Relaxed structures from a DFT study of Te on Si's site at the quadruple Shockley stacking fault (4,4) on (0001) in SiC (P63mc); 4H polytype

They can include metastable forms, forms that only their symmetry keeps from distorting, and reference structures, such as a clean host or a free molecule. Many lattices were held, and may come from another functional. Learned potentials proposed many of the starting structures, and made any amorphous part.

A periodic cell with the fault and a point defect at one site (144 C, 143 Si and 1 Te atoms), relaxed in r2SCAN:
288
Lattice="9.2277 -5.3276 0 0 10.6552 0 0 0 30.1986" pbc="T T T"
Si 4.619 -2.663 0.012
Si 7.695 -2.663 0.012
Si 0.005 0.001 0.012
Si 3.081 0.001 0.012
Si 6.157 0.001 0.013
Si 1.543 2.665 0.012
Si 4.619 2.665 0.012
Si 7.695 2.664 0.012
Si 0.005 5.328 0.012
Si 3.081 5.329 0.013
Si 6.157 5.329 0.012
Si 1.543 7.992 0.012
C 4.617 -2.664 1.904
C 7.693 -2.664 1.904
C 0.003 0 1.904
C 3.079 0 1.904
C 6.155 0 1.905
C 1.541 2.664 1.904
C 4.617 2.664 1.904
C 7.693 2.664 1.904
C 0.003 5.328 1.904
C 3.079 5.328 1.905
C 6.155 5.328 1.904
C 1.541 7.991 1.904
Si 6.155 -3.552 2.527
Si 1.541 -0.888 2.526
Si 4.617 -0.888 2.527
Si 7.693 -0.888 2.527
Si 0.003 1.776 2.527
Si 3.079 1.776 2.527
Si 6.155 1.776 2.527
Si 1.541 4.44 2.527
Si 4.617 4.44 2.527
Si 7.693 4.44 2.527
Si 0.003 7.103 2.526
Si 3.079 7.103 2.527
C 6.153 -3.552 4.412
C 1.539 -0.889 4.412
C 4.615 -0.888 4.413
C 7.691 -0.889 4.413
C 0.001 1.775 4.412
C 3.077 1.775 4.412
C 6.153 1.775 4.413
C 1.539 4.439 4.413
C 4.615 4.439 4.413
C 7.691 4.439 4.412
C 0.001 7.103 4.412
C 3.077 7.103 4.413
Si 7.691 -4.44 5.042
Si 3.077 -1.776 5.042
Si 6.153 -1.777 5.042
Si 1.539 0.887 5.042
Si 4.615 0.887 5.042
Si 7.691 0.887 5.042
Si 0.001 3.551 5.042
Si 3.077 3.551 5.042
Si 6.153 3.551 5.042
Si 1.539 6.215 5.042
Si 4.615 6.215 5.042
Si 0.001 8.879 5.042
C 6.151 -1.777 6.934
C 1.538 0.887 6.934
C 4.614 0.887 6.934
C 7.69 0.887 6.934
C 0 3.55 6.934
C 3.076 3.55 6.934
C 6.152 3.551 6.934
C 1.538 6.214 6.934
C 4.614 6.214 6.934
C 7.69 6.214 6.934
C 0 8.878 6.934
C 3.075 8.878 6.934
Si 4.613 -0.889 7.557
Si 7.689 -0.889 7.557
Si 0 1.775 7.557
Si 3.076 1.775 7.557
Si 6.152 1.775 7.557
Si 1.538 4.438 7.557
Si 4.614 4.438 7.557
Si 7.689 4.438 7.557
Si 0 7.102 7.557
Si 3.075 7.102 7.557
Si 6.151 7.102 7.557
Si 1.537 9.766 7.558
C 9.227 -3.554 9.444
C 4.613 -0.89 9.443
C 7.689 -0.89 9.444
C 3.075 1.774 9.444
C 6.151 1.774 9.444
C 1.537 4.438 9.443
C 4.613 4.438 9.443
C 7.689 4.438 9.444
C -0.001 7.101 9.444
C 3.075 7.102 9.444
C 6.151 7.102 9.444
C 1.537 9.766 9.445
Si 7.688 -2.666 10.069
Si 3.075 -0.002 10.069
Si 6.15 -0.002 10.067
Si 9.226 -0.003 10.068
Si 1.537 2.662 10.069
Si 4.613 2.662 10.068
Si 7.689 2.662 10.069
Si 3.075 5.325 10.067
Si 6.15 5.326 10.069
Si 9.226 5.326 10.069
Si 1.537 7.989 10.069
Si 4.612 7.99 10.068
C 7.687 -2.667 11.957
C 3.074 -0.003 11.957
C 6.15 -0.003 11.953
C 9.226 -0.004 11.956
C 1.536 2.661 11.957
C 4.612 2.661 11.956
C 7.688 2.661 11.956
C 3.074 5.324 11.953
C 6.15 5.325 11.957
C 9.226 5.325 11.958
C 1.536 7.988 11.957
C 4.611 7.989 11.956
Si 6.149 -1.778 12.578
Si 9.225 -1.779 12.58
Si 1.536 0.885 12.579
Si 4.613 0.884 12.579
Si 7.687 0.883 12.578
Si 3.074 3.55 12.579
Si 6.149 3.548 12.58
Si 9.226 3.548 12.579
Si 1.537 6.211 12.578
Si 4.61 6.212 12.578
Si 7.687 6.213 12.579
Si 3.074 8.876 12.58
C 6.146 -1.777 14.465
C 9.224 -1.78 14.469
C 1.536 0.885 14.47
C 4.613 0.883 14.466
C 7.684 0.88 14.465
C 3.073 3.55 14.466
C 6.147 3.546 14.468
C 9.224 3.545 14.47
C 1.536 6.208 14.465
C 4.607 6.211 14.465
C 7.684 6.212 14.47
C 3.072 8.875 14.469
Si 9.223 -3.554 15.093
Si 4.609 -0.891 15.1
Si 7.684 -0.894 15.1
Si 3.08 1.776 15.091
Si 6.149 1.77 15.1
Si 9.223 1.76 15.089
Si 1.535 4.433 15.1
Si 4.61 4.437 15.1
Si 7.682 4.433 15.091
Si 3.07 7.098 15.1
Si 6.138 7.104 15.089
Si 1.535 9.761 15.094
C 9.22 -3.559 16.996
C 4.603 -0.892 16.994
C 7.68 -0.899 16.993
C 9.219 1.749 16.978
C 3.084 1.778 16.983
C 6.148 1.768 16.993
C 1.531 4.429 16.994
C 4.608 4.436 16.993
C 7.679 4.431 16.991
C 3.063 7.097 16.993
C 6.126 7.105 16.978
C 1.53 9.76 16.996
Si 6.14 -1.778 17.621
Si 9.22 -1.778 17.624
Si 1.555 0.895 17.564
Si 4.615 0.882 17.623
Si 7.68 0.873 17.622
Si 6.138 3.541 17.622
Si 9.218 3.518 17.558
Si 3.074 3.552 17.623
Si 1.532 6.202 17.621
Si 4.598 6.21 17.622
Si 7.658 6.22 17.558
Si 3.072 8.87 17.624
C 6.13 -1.774 19.507
C 9.223 -1.786 19.51
C 4.63 0.888 19.508
C 7.681 0.86 19.508
C 1.678 0.966 19.464
C 9.212 3.389 19.452
C 6.145 3.545 19.508
C 3.086 3.561 19.508
C 1.532 6.192 19.507
C 4.588 6.217 19.508
C 7.543 6.28 19.452
C 3.067 8.876 19.51
Si 6.149 -0.008 20.147
Si 9.223 -0.008 20.148
Si 4.609 2.658 20.146
Si 3.069 5.324 20.147
Si 4.607 7.986 20.148
Si 7.666 -2.609 20.153
Si 3.141 -0.019 20.158
Si 7.636 2.609 20.153
Si 1.556 2.725 20.158
Si 6.08 5.305 20.153
Te 9.224 5.323 20.15
Si 1.576 7.939 20.153
C 7.689 -2.667 22.031
C 3.081 -0.001 22.034
C 6.153 -0.004 22.03
C 1.542 2.664 22.034
C 4.615 2.662 22.029
C 7.691 2.659 22.03
C 0 5.325 22.03
C 3.076 5.327 22.029
C 6.15 5.327 22.03
C 1.537 7.988 22.031
C 4.614 7.988 22.03
C 0.007 0.001 22.199
Si 1.59 -0.915 22.703
Si 4.626 -0.893 22.663
Si 7.691 -0.882 22.662
Si 0.005 1.83 22.703
Si 3.083 1.777 22.664
Si 6.148 1.768 22.662
Si 1.542 4.448 22.663
Si 4.607 4.436 22.662
Si 7.646 4.412 22.699
Si 0.001 7.097 22.663
Si 3.084 7.097 22.662
Si 6.149 7.103 22.663
C 6.159 -3.551 24.546
C 4.622 -0.888 24.548
C 7.697 -0.886 24.547
C 3.083 1.777 24.548
C 6.157 1.777 24.546
C 1.544 4.443 24.548
C 4.62 4.439 24.546
C 0.007 7.105 24.547
C 3.084 7.104 24.547
C 1.553 -0.891 24.568
C 0.007 1.786 24.568
C 7.691 4.437 24.565
Si 7.692 -4.435 25.184
Si 3.093 -1.78 25.188
Si 6.16 -1.775 25.177
Si 1.55 0.892 25.184
Si 4.621 0.888 25.177
Si 7.696 0.89 25.176
Si 6.15 3.548 25.186
Si 0.007 3.564 25.188
Si 3.082 3.553 25.177
Si 1.546 6.218 25.177
Si 4.621 6.215 25.176
Si 0.008 8.875 25.184
C 7.699 -4.437 27.073
C 3.088 -1.775 27.077
C 6.162 -1.773 27.07
C 1.547 0.891 27.074
C 4.623 0.89 27.07
C 7.698 0.891 27.07
C 0.009 3.558 27.077
C 3.084 3.555 27.07
C 6.159 3.553 27.075
C 1.547 6.219 27.071
C 4.623 6.217 27.07
C 0.009 8.882 27.073
Si 6.16 -3.549 27.695
Si 1.548 -0.886 27.696
Si 4.624 -0.886 27.696
Si 7.697 -0.884 27.696
Si 0.009 1.779 27.696
Si 3.085 1.779 27.695
Si 6.16 1.777 27.695
Si 1.547 4.444 27.696
Si 4.621 4.442 27.695
Si 7.698 4.442 27.696
Si 0.008 7.105 27.695
Si 3.085 7.104 27.696
C 6.157 -3.551 29.581
C 1.544 -0.887 29.581
C 4.62 -0.887 29.582
C 7.695 -0.886 29.582
C 0.005 1.777 29.581
C 3.082 1.777 29.581
C 6.157 1.776 29.581
C 1.544 4.441 29.582
C 4.619 4.441 29.581
C 7.695 4.441 29.581
C 0.005 7.104 29.581
C 3.082 7.104 29.582

A periodic cell with the fault and a point defect at one site (144 C, 143 Si and 1 Te atoms), relaxed in r2SCAN:
288
Lattice="9.2277 -5.3276 0 0 10.6552 0 0 0 30.1986" pbc="T T T"
Si 9.225 -5.326 0.013
Si 4.61 -2.661 0.013
Si 7.686 -2.661 0.013
Si 3.073 0.002 0.013
Si 6.148 0.002 0.016
Si 9.224 0.002 0.014
Si 1.535 2.666 0.013
Si 4.611 2.666 0.014
Si 7.687 2.665 0.013
Si 3.073 5.331 0.016
Si 6.148 5.33 0.013
Si 1.535 7.993 0.013
C 4.613 -2.662 1.904
C 7.689 -2.663 1.904
C -0.001 0.001 1.904
C 3.075 0.001 1.904
C 6.151 0.001 1.906
C 9.227 0.001 1.905
C 1.537 2.665 1.904
C 4.613 2.665 1.905
C 7.689 2.665 1.904
C 3.075 5.329 1.906
C 6.151 5.329 1.904
C 1.537 7.992 1.904
Si 6.151 -3.551 2.527
Si 1.537 -0.887 2.526
Si 4.613 -0.887 2.527
Si 7.689 -0.887 2.527
Si -0.001 1.777 2.526
Si 3.075 1.777 2.527
Si 6.151 1.777 2.527
Si 1.537 4.441 2.527
Si 4.613 4.441 2.527
Si 7.689 4.441 2.527
Si -0.001 7.104 2.527
Si 3.075 7.105 2.527
C 6.153 -3.551 4.411
C 1.539 -0.888 4.411
C 4.615 -0.888 4.412
C 7.691 -0.888 4.412
C 0.001 1.776 4.411
C 3.077 1.776 4.411
C 6.153 1.776 4.412
C 1.539 4.44 4.412
C 4.615 4.44 4.411
C 7.691 4.44 4.411
C 0.001 7.104 4.411
C 3.077 7.104 4.412
Si 7.691 -4.44 5.041
Si 3.077 -1.776 5.041
Si 6.153 -1.776 5.041
Si 1.539 0.888 5.041
Si 4.615 0.888 5.041
Si 7.691 0.888 5.041
Si 0.001 3.552 5.041
Si 3.077 3.552 5.041
Si 6.153 3.552 5.041
Si 1.539 6.216 5.041
Si 4.615 6.216 5.041
Si 0.001 8.88 5.041
C 7.692 -4.441 6.932
C 3.078 -1.777 6.932
C 6.154 -1.777 6.932
C 1.54 0.887 6.932
C 4.616 0.887 6.932
C 7.692 0.887 6.932
C 0.003 3.551 6.932
C 3.079 3.551 6.932
C 6.155 3.551 6.932
C 1.541 6.215 6.932
C 4.616 6.215 6.932
C 0.003 8.878 6.932
Si 6.154 -3.553 7.555
Si 1.541 -0.889 7.555
Si 4.616 -0.889 7.555
Si 7.693 -0.889 7.554
Si 0.003 1.775 7.555
Si 3.079 1.775 7.555
Si 6.155 1.775 7.555
Si 1.541 4.438 7.555
Si 4.617 4.438 7.554
Si 7.693 4.439 7.555
Si 0.003 7.102 7.555
Si 3.079 7.103 7.555
C 6.156 -3.554 9.441
C 1.542 -0.89 9.44
C 4.617 -0.891 9.44
C 7.694 -0.891 9.439
C 0.004 1.774 9.441
C 3.08 1.773 9.44
C 6.156 1.773 9.44
C 1.542 4.437 9.44
C 4.618 4.437 9.439
C 7.694 4.437 9.441
C 0.004 7.101 9.44
C 3.08 7.102 9.44
Si 4.618 -2.666 10.066
Si 7.694 -2.666 10.065
Si 0.004 -0.003 10.066
Si 3.08 -0.003 10.065
Si 6.156 -0.004 10.063
Si 1.542 2.661 10.065
Si 4.618 2.661 10.064
Si 7.694 2.661 10.065
Si 0.004 5.325 10.064
Si 3.081 5.325 10.063
Si 6.156 5.325 10.065
Si 1.542 7.989 10.065
C 6.158 -0.006 11.947
C 4.62 2.66 11.95
C 0.006 5.324 11.95
C 3.084 5.324 11.947
C 4.619 -2.668 11.953
C 7.695 -2.667 11.952
C 0.005 -0.004 11.952
C 3.082 -0.004 11.952
C 1.544 2.661 11.952
C 7.695 2.659 11.952
C 6.157 5.324 11.952
C 1.544 7.987 11.952
Si 7.694 -4.443 12.574
Si 3.082 -1.78 12.577
Si 6.158 -1.78 12.577
Si 1.544 0.884 12.576
Si 4.623 0.882 12.572
Si 7.694 0.882 12.573
Si 0.006 3.549 12.576
Si 6.157 3.547 12.576
Si 3.083 3.55 12.573
Si 1.547 6.209 12.572
Si 4.62 6.212 12.577
Si 0.006 8.875 12.576
C 6.159 -1.782 14.464
C 1.548 0.885 14.463
C 4.629 0.88 14.454
C 7.695 0.878 14.456
C 0.007 3.548 14.462
C 6.158 3.546 14.462
C 3.086 3.551 14.456
C 1.551 6.205 14.454
C 4.622 6.211 14.464
C 7.696 6.211 14.459
C 0.007 8.87 14.463
C 3.084 8.874 14.465
Si 4.623 -0.892 15.095
Si 7.696 -0.896 15.096
Si 0.004 1.773 15.086
Si 3.1 1.776 15.075
Si 6.163 1.769 15.093
Si 1.548 4.432 15.093
Si 4.622 4.437 15.096
Si 7.693 4.436 15.086
Si 0.01 7.081 15.075
Si 3.083 7.096 15.095
Si 6.159 7.098 15.096
Si 1.547 9.761 15.089
C 4.623 -0.893 16.988
C 7.695 -0.9 16.988
C 0.005 1.775 16.978
C 3.116 1.782 16.954
C 6.167 1.769 16.987
C 1.55 4.428 16.987
C 4.625 4.439 16.988
C 7.692 4.434 16.978
C 0.013 7.063 16.954
C 3.083 7.096 16.988
C 6.163 7.096 16.991
C 1.54 9.765 16.99
Si 1.571 0.92 17.538
Si 9.215 3.505 17.538
Si 6.158 -1.785 17.62
Si 4.632 0.882 17.615
Si 7.698 0.873 17.613
Si 0.009 3.547 17.616
Si 3.091 3.55 17.614
Si 6.159 3.544 17.616
Si 1.551 6.201 17.615
Si 4.624 6.213 17.62
Si 7.703 6.207 17.606
Si 3.086 8.872 17.612
C 1.708 1.061 19.378
C 9.162 3.315 19.378
C 6.154 -1.789 19.509
C 7.682 0.846 19.506
C 4.639 0.884 19.506
C 6.148 3.547 19.505
C 0.001 3.555 19.505
C 3.107 3.577 19.506
C 1.553 6.194 19.506
C 4.625 6.218 19.509
C 7.674 6.223 19.502
C 3.081 8.875 19.492
Si 7.697 -2.655 20.148
Si 3.102 -0.007 20.141
Si 6.155 -0.021 20.139
Si 7.633 2.6 20.127
Si 1.563 2.743 20.126
Si 4.616 2.661 20.14
Si 0.002 5.325 20.14
Si 3.095 5.334 20.14
Si 6.146 5.315 20.148
Si 1.557 7.97 20.141
Si 4.617 7.988 20.134
Te 0.269 10.498 20.251
C 4.602 -2.658 22.027
C 7.677 -2.65 22.034
C 3.071 0.018 22.034
C 6.143 0.003 22.028
C 9.219 0.003 22.028
C 1.525 2.667 22.024
C 4.606 2.668 22.028
C 7.68 2.672 22.025
C 3.068 5.332 22.028
C 6.133 5.331 22.034
C 1.519 7.985 22.034
C 9.146 5.374 22.297
Si 6.142 -3.547 22.66
Si 9.198 -3.489 22.724
Si 4.606 -0.88 22.661
Si 7.679 -0.876 22.657
Si 3.072 1.783 22.662
Si 6.137 1.776 22.659
Si 9.219 1.774 22.663
Si 4.597 4.441 22.657
Si 7.62 4.432 22.724
Si 1.53 4.452 22.659
Si 3.064 7.104 22.661
Si 1.546 9.762 22.671
C 6.146 -3.549 24.547
C 4.606 -0.887 24.548
C 7.683 -0.881 24.548
C 3.066 1.782 24.549
C 6.14 1.778 24.547
C 9.217 1.781 24.549
C 1.53 4.448 24.547
C 4.604 4.441 24.548
C 3.071 7.109 24.548
C 9.225 -3.524 24.59
C 1.538 -0.889 24.565
C 7.664 4.428 24.589
Si 7.681 -4.435 25.188
Si 3.072 -1.774 25.188
Si 6.145 -1.772 25.179
Si 9.222 -1.756 25.2
Si 1.534 0.893 25.189
Si 4.604 0.889 25.176
Si 7.68 0.894 25.181
Si 6.131 3.545 25.2
Si 3.065 3.556 25.18
Si 9.22 3.552 25.189
Si 1.532 6.223 25.176
Si 4.607 6.218 25.179
C 7.683 -4.436 27.078
C 3.073 -1.774 27.078
C 6.147 -1.772 27.072
C 9.221 -1.764 27.085
C 1.533 0.891 27.078
C 4.607 0.89 27.07
C 7.682 0.893 27.073
C 3.067 3.556 27.073
C 6.138 3.551 27.085
C 9.222 3.555 27.078
C 1.532 6.221 27.07
C 4.608 6.217 27.072
Si 6.146 -3.548 27.697
Si 9.222 -3.546 27.698
Si 1.533 -0.886 27.699
Si 4.609 -0.885 27.697
Si 7.682 -0.881 27.701
Si 3.07 1.779 27.697
Si 6.143 1.776 27.7
Si 9.222 1.779 27.697
Si 1.533 4.447 27.7
Si 4.604 4.443 27.701
Si 7.682 4.441 27.698
Si 3.071 7.106 27.697
C 6.148 -3.549 29.582
C 9.224 -3.549 29.583
C 1.535 -0.886 29.583
C 4.611 -0.885 29.582
C 7.685 -0.885 29.584
C 3.073 1.779 29.582
C 6.148 1.777 29.584
C 9.224 1.777 29.582
C 1.536 4.443 29.584
C 4.609 4.443 29.584
C 7.686 4.442 29.583
C 3.073 7.105 29.582

A periodic cell with the fault and a point defect at one site (144 C, 143 Si and 1 Te atoms), relaxed in r2SCAN:
288
Lattice="9.2277 -5.3276 0 0 10.6552 0 0 0 30.1986" pbc="T T T"
Si 7.705 -2.666 0
Si 7.706 2.655 -0.001
Si 0.009 5.316 0
Si 4.629 7.981 0
C 3.02 -0.273 1.754
C 4.822 2.849 1.754
C 7.716 -2.66 1.898
C 6.154 -0.002 1.876
C 1.554 2.655 1.903
C 7.727 2.654 1.895
C 0.01 5.303 1.898
C 3.089 5.328 1.891
C 6.192 5.36 1.895
C 1.53 7.941 1.895
C 4.642 7.964 1.895
C 0.006 10.644 1.891
Si 6.181 -3.543 2.526
Si 4.632 -0.917 2.523
Si 7.694 -0.89 2.522
Si 0.01 1.757 2.538
Si 6.186 1.775 2.522
Si 1.559 4.441 2.538
Si 7.698 4.433 2.523
Si 4.653 4.514 2.514
Si 0.007 7.074 2.526
Si 3.086 7.1 2.523
Si 1.493 9.696 2.514
Te 3.357 1.613 2.651
C 6.145 -3.544 4.414
C 9.209 -3.548 4.424
C 1.528 -0.879 4.413
C 4.593 -0.889 4.418
C 7.676 -0.88 4.414
C 6.142 1.795 4.418
C 9.218 1.779 4.414
C 4.602 4.444 4.413
C 7.682 4.445 4.414
C 1.525 4.454 4.424
C 3.067 7.107 4.414
C 2.983 1.83 4.715
Si 6.138 -1.771 5.052
Si 9.216 -1.769 5.056
Si 1.47 0.882 5.125
Si 4.611 0.889 5.07
Si 7.678 0.898 5.052
Si 3.047 3.614 5.125
Si 6.144 3.562 5.055
Si 9.214 3.552 5.05
Si 1.525 6.229 5.051
Si 4.607 6.228 5.05
Si 7.672 6.22 5.051
Si 3.064 8.881 5.055
C 3.061 -1.767 6.95
C 6.141 -1.768 6.945
C 7.678 0.894 6.945
C 6.137 3.561 6.949
C 9.213 3.555 6.945
C 1.525 6.226 6.945
C 4.604 6.227 6.945
C 7.674 6.222 6.945
C 9.22 -1.771 6.95
C 1.502 0.875 6.997
C 4.61 0.89 6.967
C 3.069 3.589 6.997
Si 6.14 -3.542 7.571
Si 9.205 -3.547 7.59
Si 4.604 -0.882 7.579
Si 7.679 -0.881 7.572
Si 3.062 1.784 7.576
Si 6.141 1.782 7.579
Si 9.214 1.782 7.571
Si 7.678 4.446 7.572
Si 1.523 4.457 7.59
Si 4.611 4.459 7.593
Si 3.065 7.111 7.572
Si 1.52 9.761 7.593
C 6.142 -3.545 9.459
C 9.213 -3.544 9.47
C 4.604 -0.885 9.463
C 7.679 -0.882 9.459
C 3.065 1.782 9.465
C 6.144 1.783 9.463
C 9.217 1.781 9.459
C 1.523 4.449 9.47
C 4.611 4.45 9.472
C 7.682 4.446 9.459
C 3.066 7.107 9.459
C 1.528 9.764 9.472
Si 9.219 -5.323 10.09
Si 7.678 -2.656 10.091
Si 3.067 0.004 10.088
Si 6.142 0.006 10.086
Si 9.215 0.007 10.091
Si 1.527 2.67 10.09
Si 4.605 2.67 10.088
Si 7.681 2.67 10.087
Si 3.067 5.333 10.09
Si 6.147 5.336 10.091
Si 1.529 7.992 10.091
Si 4.604 7.995 10.087
C 9.22 -5.324 11.975
C 7.681 -2.659 11.975
C 3.069 0.003 11.973
C 6.144 0.004 11.972
C 9.218 0.005 11.975
C 1.53 2.668 11.975
C 4.607 2.668 11.973
C 7.683 2.669 11.972
C 3.069 5.332 11.975
C 6.147 5.333 11.975
C 1.53 7.992 11.975
C 4.606 7.994 11.972
Si 7.684 -4.435 12.599
Si 6.144 -1.772 12.598
Si 9.22 -1.772 12.598
Si 1.532 0.892 12.598
Si 4.607 0.892 12.597
Si 7.682 0.892 12.598
Si 3.069 3.555 12.598
Si 6.145 3.556 12.597
Si 9.221 3.555 12.598
Si 1.53 6.218 12.599
Si 4.608 6.219 12.598
Si 3.069 8.882 12.597
C 7.686 -4.437 14.483
C 3.071 -1.774 14.482
C 6.147 -1.774 14.482
C 9.223 -1.774 14.482
C 1.534 0.89 14.482
C 4.609 0.89 14.481
C 7.685 0.891 14.482
C 3.072 3.554 14.482
C 6.148 3.554 14.482
C 9.224 3.554 14.482
C 1.533 6.217 14.483
C 4.61 6.217 14.482
Si 6.148 -3.55 15.111
Si 9.224 -3.55 15.112
Si 1.534 -0.886 15.111
Si 4.609 -0.886 15.111
Si 7.685 -0.886 15.111
Si 3.072 1.778 15.111
Si 6.147 1.778 15.111
Si 9.223 1.777 15.111
Si 1.534 4.441 15.112
Si 4.61 4.441 15.111
Si 7.686 4.442 15.111
Si 3.072 7.105 15.111
C 6.15 -3.551 17.001
C 9.226 -3.551 17.001
C 1.536 -0.887 17.001
C 4.612 -0.887 17.001
C 7.688 -0.887 17.001
C 3.074 1.776 17.001
C 6.15 1.776 17.001
C 9.226 1.776 17.001
C 1.536 4.44 17.001
C 4.612 4.44 17.001
C 7.688 4.44 17.001
C 3.074 7.104 17.001
Si 7.688 -4.439 17.624
Si 3.074 -1.776 17.624
Si 6.15 -1.775 17.624
Si 9.226 -1.776 17.624
Si 1.537 0.888 17.624
Si 4.612 0.888 17.624
Si 7.688 0.888 17.624
Si 3.074 3.552 17.624
Si 6.15 3.552 17.624
Si 9.226 3.552 17.624
Si 1.536 6.216 17.624
Si 4.612 6.216 17.624
C 7.69 -4.441 19.508
C 3.076 -1.777 19.508
C 6.152 -1.777 19.508
C 1.539 0.887 19.509
C 4.614 0.887 19.509
C 7.69 0.887 19.508
C 0.001 3.551 19.508
C 3.076 3.551 19.509
C 6.152 3.551 19.508
C 1.539 6.215 19.508
C 4.614 6.215 19.508
C 0 8.879 19.508
Si 4.615 -2.665 20.133
Si 7.691 -2.665 20.133
Si 0.001 -0.001 20.133
Si 3.077 -0.001 20.134
Si 6.153 -0.001 20.133
Si 1.539 2.663 20.134
Si 4.615 2.663 20.134
Si 7.691 2.663 20.133
Si 0.001 5.326 20.133
Si 3.077 5.327 20.133
Si 6.152 5.327 20.133
Si 1.539 7.991 20.133
C 4.617 -2.666 22.018
C 7.693 -2.666 22.017
C 0.002 -0.002 22.018
C 3.078 -0.002 22.019
C 6.155 -0.002 22.019
C 1.54 2.662 22.019
C 4.616 2.662 22.019
C 7.693 2.662 22.018
C 0.003 5.325 22.017
C 3.078 5.326 22.018
C 6.154 5.326 22.017
C 1.54 7.99 22.018
Si 6.156 -3.554 22.641
Si 1.54 -0.89 22.643
Si 4.617 -0.89 22.643
Si 7.694 -0.891 22.642
Si 0.003 1.774 22.644
Si 3.079 1.774 22.643
Si 6.155 1.774 22.643
Si 1.541 4.438 22.644
Si 4.616 4.438 22.643
Si 7.692 4.438 22.642
Si 0.004 7.1 22.641
Si 3.078 7.102 22.642
C 6.159 -3.555 24.525
C 4.62 -0.892 24.528
C 7.697 -0.892 24.526
C 0.005 1.773 24.53
C 3.081 1.773 24.527
C 6.158 1.772 24.528
C 1.543 4.436 24.529
C 4.618 4.438 24.528
C 7.694 4.437 24.525
C 0.006 7.098 24.525
C 3.079 7.101 24.525
C 1.541 9.764 24.528
Si 7.696 -4.444 25.159
Si 6.16 -1.781 25.154
Si 1.543 0.885 25.158
Si 4.619 0.884 25.156
Si 7.698 0.882 25.154
Si 0.006 3.548 25.16
Si 3.08 3.548 25.158
Si 6.157 3.549 25.155
Si 1.544 6.212 25.159
Si 4.62 6.218 25.153
Si 0.001 8.873 25.153
Si 3.08 8.875 25.155
C 6.165 -1.782 27.043
C 1.545 0.884 27.05
C 4.623 0.882 27.046
C 7.702 0.879 27.043
C 3.083 3.547 27.05
C 6.158 3.549 27.044
C 9.225 3.539 27.039
C 4.623 6.224 27.039
C 3.081 8.875 27.044
C 7.7 -4.445 27.053
C 0.01 3.546 27.053
C 1.548 6.209 27.053
Si 6.163 -3.554 27.674
Si 4.628 -0.898 27.66
Si 7.7 -0.894 27.674
Si 0.01 1.771 27.679
Si 3.087 1.769 27.672
Si 6.167 1.768 27.66
Si 1.547 4.433 27.678
Si 7.695 4.432 27.674
Si 4.621 4.452 27.652
Si 0.007 7.094 27.674
Si 3.085 7.102 27.674
Si 1.531 9.755 27.652
C 4.635 -0.906 29.538
C 6.178 1.766 29.537
C 4.622 4.465 29.522
C 1.52 9.747 29.522
C 6.169 -3.554 29.561
C 7.701 -0.895 29.561
C 0.016 1.771 29.57
C 3.103 1.76 29.573
C 1.55 4.429 29.57
C 7.696 4.432 29.564
C 0.01 7.089 29.561
C 3.086 7.102 29.564
Si 3.071 -0.06 30.122
Si 4.664 2.698 30.122
Si 6.16 -0.005 30.182
Si 1.562 2.65 30.194
Si 3.087 5.327 30.19
Si 6.164 5.329 30.193
Si 1.543 7.98 30.193
Si 0.007 10.646 30.19
